Relaxed structures: Ag(111) on Nb2C(01−12) (anti-CdI2 structure)

The metal film is strained to fit the substrate, and the learned potential PET-MAD placed it. DFT then relaxed the substrate's upper half and the film's two nearest planes, with the rest of the film rigid.

The substrate's slab alone (25 C and 50 Nb atoms), relaxed in r2SCAN+rVV10:
75
Lattice="-6.2539 7.3519 0 -9.3808 -7.3519 0 0 0 28.1721" pbc="T T F"
Nb -10.943 -1.923 5.5
Nb -7.816 -1.923 5.5
Nb -4.689 -1.923 5.5
Nb -7.816 5.429 5.5
Nb -4.689 5.429 5.5
C -12.506 -3.408 5.636
C -9.379 -3.408 5.636
C -6.252 -3.408 5.636
C -9.379 3.944 5.636
C -6.252 3.944 5.636
Nb -10.942 -4.845 6.082
Nb -7.815 -4.845 6.082
Nb -10.942 2.507 6.082
Nb -7.815 2.507 6.082
Nb -4.688 2.507 6.082
Nb -9.38 -7.21 7.195
Nb -12.507 0.142 7.195
Nb -9.38 0.142 7.195
Nb -6.253 0.142 7.195
Nb -3.126 0.142 7.195
C -14.071 -1.37 7.532
C -10.944 -1.37 7.532
C -7.817 -1.37 7.532
C -4.69 -1.37 7.532
C -7.817 5.982 7.532
Nb -12.507 -2.864 7.851
Nb -9.38 -2.864 7.851
Nb -6.254 -2.864 7.851
Nb -9.38 4.488 7.851
Nb -6.254 4.488 7.851
Nb -10.944 -5.215 9.018
Nb -7.817 -5.215 9.018
Nb -10.944 2.136 9.018
Nb -7.817 2.136 9.018
Nb -4.69 2.137 9.018
C -9.381 -6.724 9.327
C -12.508 0.628 9.327
C -9.381 0.628 9.327
C -6.254 0.628 9.327
C -3.127 0.628 9.327
Nb -14.073 -0.876 9.642
Nb -10.946 -0.876 9.642
Nb -7.819 -0.876 9.642
Nb -4.692 -0.876 9.642
Nb -1.565 -0.876 9.642
Nb -12.51 -3.233 10.803
Nb -9.383 -3.233 10.803
Nb -6.256 -3.233 10.803
Nb -9.383 4.119 10.803
Nb -6.256 4.119 10.803
C -10.946 -4.726 11.12
C -7.819 -4.726 11.12
C -10.946 2.626 11.12
C -7.819 2.626 11.12
C -4.692 2.626 11.12
Nb -9.384 -6.237 11.462
Nb -12.511 1.114 11.462
Nb -9.384 1.114 11.462
Nb -6.257 1.115 11.462
Nb -3.13 1.115 11.462
Nb -14.073 -1.253 12.571
Nb -10.946 -1.253 12.571
Nb -7.819 -1.253 12.571
Nb -4.692 -1.253 12.571
Nb -7.819 6.099 12.571
C -12.51 -2.693 13.018
C -9.383 -2.693 13.018
C -6.256 -2.693 13.018
C -9.383 4.659 13.018
C -6.256 4.659 13.018
Nb -10.947 -4.175 13.154
Nb -7.821 -4.175 13.154
Nb -10.947 3.177 13.154
Nb -7.82 3.177 13.154
Nb -4.694 3.177 13.154

The strained film alone (64 Ag atoms), relaxed in r2SCAN+rVV10:
64
Lattice="-6.2539 7.3519 0 -9.3808 -7.3519 0 0 0 28.1721" pbc="T T F"
Ag -8.304 -4.169 15.376
Ag -11.04 -3.25 15.376
Ag -5.959 -2.331 15.376
Ag -8.695 -1.412 15.376
Ag -11.431 -0.493 15.376
Ag -3.614 -0.493 15.376
Ag -14.167 0.426 15.376
Ag -6.35 0.426 15.376
Ag -9.086 1.345 15.376
Ag -1.269 1.345 15.376
Ag -11.822 2.264 15.376
Ag -4.005 2.264 15.376
Ag -6.741 3.183 15.376
Ag -9.477 4.102 15.376
Ag -4.396 5.021 15.376
Ag -7.132 5.94 15.376
Ag -9.04 -5.667 17.72
Ag -6.695 -3.829 17.72
Ag -9.431 -2.91 17.72
Ag -12.167 -1.991 17.72
Ag -4.349 -1.991 17.72
Ag -7.085 -1.072 17.72
Ag -9.822 -0.153 17.72
Ag -2.004 -0.153 17.72
Ag -12.558 0.766 17.72
Ag -4.74 0.766 17.72
Ag -7.476 1.685 17.72
Ag -10.212 2.604 17.72
Ag -2.395 2.604 17.72
Ag -5.131 3.523 17.72
Ag -7.867 4.442 17.72
Ag -5.522 6.28 17.72
Ag -7.447 -5.334 20.059
Ag -10.183 -4.415 20.059
Ag -5.102 -3.496 20.059
Ag -7.838 -2.577 20.059
Ag -10.574 -1.658 20.059
Ag -2.756 -1.658 20.059
Ag -13.31 -0.739 20.059
Ag -5.492 -0.739 20.059
Ag -8.229 0.18 20.059
Ag -0.411 0.18 20.059
Ag -10.965 1.099 20.059
Ag -3.147 1.099 20.059
Ag -5.883 2.018 20.059
Ag -8.62 2.937 20.059
Ag -3.538 3.856 20.059
Ag -6.274 4.775 20.059
Ag -8.489 -4.109 22.412
Ag -11.225 -3.19 22.412
Ag -6.144 -2.271 22.412
Ag -8.88 -1.352 22.412
Ag -11.616 -0.433 22.412
Ag -3.799 -0.433 22.412
Ag -14.352 0.486 22.412
Ag -6.535 0.486 22.412
Ag -9.271 1.405 22.412
Ag -1.454 1.405 22.412
Ag -12.007 2.324 22.412
Ag -4.19 2.324 22.412
Ag -6.926 3.243 22.412
Ag -9.662 4.162 22.412
Ag -4.58 5.081 22.412
Ag -7.317 6 22.412
